Relaxed point defects in HfTi3N2 (Amm2)

Each is one defect in a periodic cell, named by the atoms that it adds and removes. Nearby atoms may have rearranged, and its site needn't be the most stable one. Unless it was free, the lattice is the bulk crystal's, which may come from another functional.

One interstitial H atom (HHf8N16Ti24), relaxed in r2SCAN with the lattice free:
49
Lattice="-6.1702 -6.9942 0.0303 -6.1702 6.9941 -0.0303 -6.1702 0.0312 -7.2634" pbc="T T T"
N -9.239 3.519 -5.852
Ti -10.781 -4.88 -5.793
N -12.325 -3.476 -5.821
N -9.239 -3.475 -5.817
Ti -13.867 2.116 -5.823
Ti -10.783 2.114 -5.823
Ti -7.697 2.111 -5.826
N -12.325 3.519 -5.847
Ti -10.781 4.924 -5.759
Ti -13.867 -2.07 -5.726
Ti -10.783 -2.07 -5.729
Ti -7.697 -2.065 -5.671
N -16.954 0.023 -5.69
N -13.867 0.026 -5.692
N -10.78 0.023 -5.69
N -7.697 0.032 -5.672
Ti -15.407 0.049 -4.291
Ti -12.327 0.049 -4.291
Ti -9.241 0.05 -4.284
Ti -6.153 0.051 -4.284
Hf -12.324 3.47 -3.655
Hf -9.241 3.47 -3.66
Hf -6.153 3.47 -3.66
Hf -9.24 -3.524 -3.624
Ti -7.697 5.596 -2.267
Ti -10.779 -1.404 -2.175
Ti -7.697 -1.404 -2.176
Ti -4.614 -1.404 -2.175
N -12.323 0.005 -2.211
N -9.24 0.004 -2.204
N -6.154 0.004 -2.204
N -3.071 0.005 -2.211
Ti -7.697 -5.586 -2.083
Ti -10.784 1.406 -2.107
Ti -7.697 1.408 -2.108
Ti -4.61 1.406 -2.107
N -10.781 3.499 -2.069
N -7.697 3.496 -2.08
N -10.783 -3.495 -2.038
N -7.697 -3.497 -2.037
Ti -9.246 3.525 -0.67
Ti -6.148 3.525 -0.669
Ti -9.241 -3.469 -0.638
Ti -6.153 -3.469 -0.638
H -7.696 5.335 -0.35
Hf -9.24 -0.037 -0.012
Hf -6.153 -0.037 -0.012
Hf -3.071 -0.047 -0.013
Hf -6.152 6.947 -0.043

One interstitial C atom (CHf12N24Ti36), relaxed in r2SCAN with the lattice free:
73
Lattice="0 -6.9353 -7.2309 -9.2449 6.9977 -0.059 -18.4898 14.1203 -14.6979" pbc="T T T"
Ti -20.028 9.242 -20.544
N -21.572 10.656 -20.548
Ti -23.121 12.058 -20.433
N -26.2 14.152 -20.408
Ti -24.649 14.207 -19.005
Ti -18.481 7.22 -18.924
Hf -21.579 10.561 -18.354
Hf -18.476 10.561 -18.354
Ti -20.028 12.724 -17.014
N -15.407 7.136 -16.855
Ti -23.13 12.724 -16.943
N -21.562 14.125 -16.932
N -20.028 10.551 -16.844
Ti -23.111 15.527 -16.802
N -26.209 17.632 -16.795
N -13.847 3.636 -16.677
Ti -20.028 8.522 -16.732
Ti -16.938 8.541 -16.732
Ti -24.664 17.68 -15.396
Ti -12.257 3.761 -15.255
Ti -18.553 10.759 -15.314
C -20.028 12.341 -15.031
Hf -15.395 7.041 -14.652
Hf -21.541 13.994 -14.719
Hf -18.514 13.994 -14.719
Ti -23.117 16.179 -13.294
N -12.325 3.598 -13.152
Ti -16.947 9.19 -13.228
N -18.485 10.596 -13.211
N -15.407 10.591 -13.242
Ti -10.783 2.181 -13.141
N -16.939 7.098 -13.068
N -13.855 7.092 -13.059
Ti -20.028 11.994 -13.051
Ti -16.927 11.998 -13.087
Ti -13.883 5 -13.028
N -20.028 14.143 -13.038
Ti -15.406 7.147 -11.656
Ti -9.227 0.147 -11.615
Ti -12.329 7.158 -11.634
Hf -12.334 3.518 -10.957
Hf -9.231 3.518 -10.957
Hf -15.403 10.513 -11.039
Ti -16.938 12.657 -9.599
N -18.483 14.07 -9.605
N -6.159 0.076 -9.506
Ti -13.873 5.659 -9.54
Ti -10.783 5.658 -9.532
N -12.328 7.072 -9.546
Ti -10.783 1.483 -9.423
Ti -7.7 1.469 -9.394
N -10.783 3.574 -9.38
Ti -13.872 8.479 -9.442
N -16.935 10.557 -9.437
Ti -9.234 3.607 -7.982
Ti -15.391 10.62 -8.047
Ti -3.087 -3.391 -7.923
Hf -12.331 6.99 -7.359
Hf -9.235 6.99 -7.359
Hf -6.17 -0.019 -7.303
Ti -7.693 2.121 -5.886
N -9.239 3.533 -5.909
N -6.159 3.531 -5.894
Ti -13.863 9.128 -5.938
Ti -10.783 4.931 -5.794
Ti -7.69 4.935 -5.794
N -10.783 7.021 -5.77
N -4.627 0.038 -5.719
Ti -3.093 0.085 -4.325
Hf -6.162 3.453 -3.69
Ti -7.68 5.601 -2.304
N -9.248 7.002 -2.293
N -4.63 3.497 -2.088

One interstitial O atom (Hf12N24OTi36), relaxed in r2SCAN with the lattice free:
73
Lattice="0 -6.9223 -7.2079 -9.246 6.9935 -0.0675 -18.492 14.1293 -14.6857" pbc="T T T"
Ti -20.03 9.258 -20.514
N -21.572 10.675 -20.501
Ti -23.12 12.075 -20.373
N -26.194 14.17 -20.38
Ti -24.649 14.23 -18.972
Ti -18.481 7.244 -18.886
Hf -21.581 10.563 -18.313
Hf -18.479 10.563 -18.313
Ti -20.03 12.718 -16.999
Ti -23.131 12.721 -16.921
N -21.562 14.116 -16.878
N -15.408 7.142 -16.817
N -20.03 10.588 -16.772
N -26.201 17.629 -16.767
Ti -20.03 8.535 -16.686
Ti -16.943 8.543 -16.688
Ti -23.11 15.524 -16.749
Ti -24.653 17.685 -15.373
Ti -18.517 10.758 -15.307
Ti -12.297 3.765 -15.24
O -20.03 12.367 -14.991
Hf -21.565 13.988 -14.678
Hf -18.495 13.988 -14.678
Hf -15.409 7.04 -14.619
Ti -23.117 16.185 -13.292
Ti -16.951 9.201 -13.229
N -18.492 10.618 -13.21
N -15.408 10.598 -13.214
Ti -10.784 2.204 -13.136
N -12.322 3.624 -13.142
Ti -16.932 12.006 -13.057
N -20.03 14.125 -13.053
Ti -13.882 5.013 -12.99
N -16.948 7.11 -13.038
N -13.866 7.105 -13.038
Ti -20.03 12.015 -12.99
Ti -9.237 0.17 -11.571
Ti -15.411 7.165 -11.63
Ti -12.333 7.173 -11.61
Hf -15.409 10.497 -11.017
Hf -12.331 3.502 -10.934
Hf -9.237 3.502 -10.934
Ti -16.941 12.65 -9.608
N -18.488 14.061 -9.598
N -6.16 0.077 -9.474
Ti -13.873 5.657 -9.541
Ti -10.784 5.655 -9.542
N -12.326 7.067 -9.53
Ti -10.784 1.474 -9.365
N -10.784 3.565 -9.354
Ti -13.871 8.472 -9.412
N -16.945 10.553 -9.422
N -13.86 10.565 -9.425
Ti -7.704 1.466 -9.339
Ti -9.236 3.619 -7.956
Ti -15.407 10.62 -8.03
Ti -3.086 -3.374 -7.889
Hf -6.159 -0.024 -7.276
Hf -12.33 6.977 -7.344
Hf -9.238 6.977 -7.344
Ti -13.863 9.13 -5.954
Ti -7.697 2.127 -5.882
N -9.242 3.539 -5.883
N -6.16 3.534 -5.871
Ti -10.784 4.937 -5.754
Ti -7.694 4.939 -5.755
N -10.784 7.032 -5.76
N -4.62 0.045 -5.695
Ti -3.084 0.099 -4.296
Hf -6.159 3.432 -3.674
Ti -7.683 5.585 -2.303
N -9.252 6.98 -2.26
N -4.623 3.489 -2.079

One interstitial F atom (FHf12N24Ti36), relaxed in r2SCAN with the lattice free:
73
Lattice="0 6.9662 -7.2398 -9.2604 7.0017 0.0342 -18.5207 14.0743 14.6164" pbc="T T T"
N -6.174 10.458 -5.787
Ti -7.713 11.866 -5.776
N -1.54 6.948 -5.67
Ti -4.632 9.052 -5.688
Ti -3.083 6.908 -4.263
Ti -9.258 13.909 -4.229
Hf -9.252 10.545 -3.579
Hf -6.177 10.529 -3.594
N -6.167 6.99 -2.17
Ti -4.635 8.399 -2.169
Ti -4.626 5.586 -2.057
Ti -7.711 8.4 -2.149
N -12.331 14.01 -2.119
N -1.54 3.494 -2.025
N -7.713 10.492 -1.993
Ti -10.801 12.58 -2.049
Ti -7.716 12.588 -2.023
N -13.899 17.494 -1.974
Ti -3.087 3.459 -0.628
Ti -9.254 10.461 -0.593
Ti -15.435 17.462 -0.567
Hf -9.256 7.025 0.023
Hf -6.175 7.032 0.026
Hf -12.371 14.026 0.082
Ti -4.635 4.899 1.476
N -12.343 10.485 1.485
N -9.258 10.485 1.485
Ti -10.801 11.906 1.497
N -15.428 17.495 1.521
Ti -16.966 18.902 1.545
N -7.716 6.992 1.606
Ti -10.801 9.084 1.601
Ti -7.709 9.088 1.586
N -13.898 13.991 1.648
Ti -13.892 16.092 1.637
N -10.801 13.974 1.67
Ti -12.356 13.949 3.069
Ti -15.438 13.96 3.053
Ti -18.506 20.95 3.103
Hf -12.353 10.574 3.67
Hf -18.509 17.575 3.704
Hf -15.424 17.566 3.715
Ti -10.801 8.436 4.912
N -9.27 7.044 5.121
N -15.434 14.028 5.138
Ti -16.967 15.436 5.14
Ti -13.895 12.623 5.235
Ti -13.891 15.437 5.159
N -21.605 21.034 5.175
N -10.801 10.544 5.254
N -16.963 17.529 5.3
Ti -20.061 19.623 5.274
Ti -16.966 19.625 5.27
Ti -12.378 10.524 6.65
Ti -18.484 17.526 6.685
Ti -24.687 24.5 6.742
F -10.801 8.732 7.002
Hf -15.426 14.069 7.334
Hf -18.49 14.061 7.356
Hf -21.605 21.063 7.365
Ti -13.888 11.937 8.772
N -21.59 17.507 8.781
N -18.532 17.507 8.781
Ti -20.061 18.933 8.836
N -16.964 14.026 8.922
Ti -16.969 16.128 8.911
N -23.146 21.031 8.949
Ti -20.061 16.094 9.112
Ti -24.684 20.997 10.361
Hf -21.61 17.618 11.003
N -18.518 14.068 12.415
Ti -20.061 15.474 12.418
N -23.148 17.565 12.589

One interstitial B atom (BHf12N24Ti36), relaxed in r2SCAN with the lattice free:
73
Lattice="0 -6.9559 -7.2493 -9.2452 7.0061 -0.0472 -18.4903 14.1128 -14.6873" pbc="T T T"
Ti -20.032 9.246 -20.499
N -21.574 10.662 -20.525
Ti -23.122 12.065 -20.428
N -26.207 14.157 -20.381
Ti -24.657 14.197 -18.98
Ti -18.485 7.214 -18.913
Hf -21.581 10.577 -18.327
Hf -18.482 10.577 -18.327
Ti -20.032 12.765 -17.043
Ti -23.124 12.738 -16.89
N -21.572 14.15 -16.922
N -18.489 7.137 -16.822
N -15.409 7.138 -16.84
N -20.032 10.575 -16.813
Ti -23.119 15.548 -16.799
N -26.213 17.653 -16.762
N -13.851 3.641 -16.668
Ti -20.032 8.531 -16.736
Ti -16.943 8.547 -16.735
Ti -24.673 17.68 -15.355
Ti -18.543 10.702 -15.281
Ti -12.276 3.696 -15.233
B -20.032 12.339 -15.019
Hf -21.55 14.059 -14.698
Hf -18.514 14.059 -14.698
Hf -15.395 7.07 -14.635
Ti -16.947 9.198 -13.172
N -18.486 10.599 -13.168
N -15.412 10.61 -13.213
Ti -23.122 16.204 -13.237
Ti -10.787 2.185 -13.104
N -12.333 3.592 -13.121
N -16.938 7.106 -13.052
Ti -16.944 12.012 -13.087
Ti -13.875 5.006 -13.039
N -13.857 7.101 -13.037
Ti -20.032 11.997 -12.984
N -20.032 14.158 -13.005
Ti -9.232 0.148 -11.613
Ti -15.407 7.141 -11.636
Ti -12.334 7.163 -11.616
Hf -15.406 10.555 -11.01
Hf -12.34 3.541 -10.932
Hf -9.234 3.541 -10.932
N -9.247 0.088 -9.531
N -6.164 0.082 -9.497
Ti -13.876 5.677 -9.5
Ti -10.787 5.675 -9.494
N -12.33 7.087 -9.525
Ti -16.942 12.683 -9.547
Ti -10.787 1.502 -9.43
Ti -7.699 1.486 -9.408
N -10.787 3.588 -9.353
Ti -13.876 8.497 -9.438
N -16.936 10.585 -9.403
Ti -9.236 3.607 -7.96
Ti -15.391 10.624 -8.011
Ti -3.093 -3.399 -7.913
Hf -6.179 0.013 -7.292
Hf -12.335 7.031 -7.336
Hf -9.238 7.031 -7.336
N -9.245 3.555 -5.885
N -6.162 3.554 -5.869
Ti -13.872 9.148 -5.876
Ti -7.697 2.142 -5.846
Ti -10.787 4.957 -5.781
Ti -7.697 4.958 -5.788
N -10.787 7.048 -5.752
N -4.636 0.05 -5.708
Ti -3.097 0.098 -4.316
Hf -6.168 3.498 -3.666
Ti -7.695 5.632 -2.249
N -4.638 3.528 -2.059
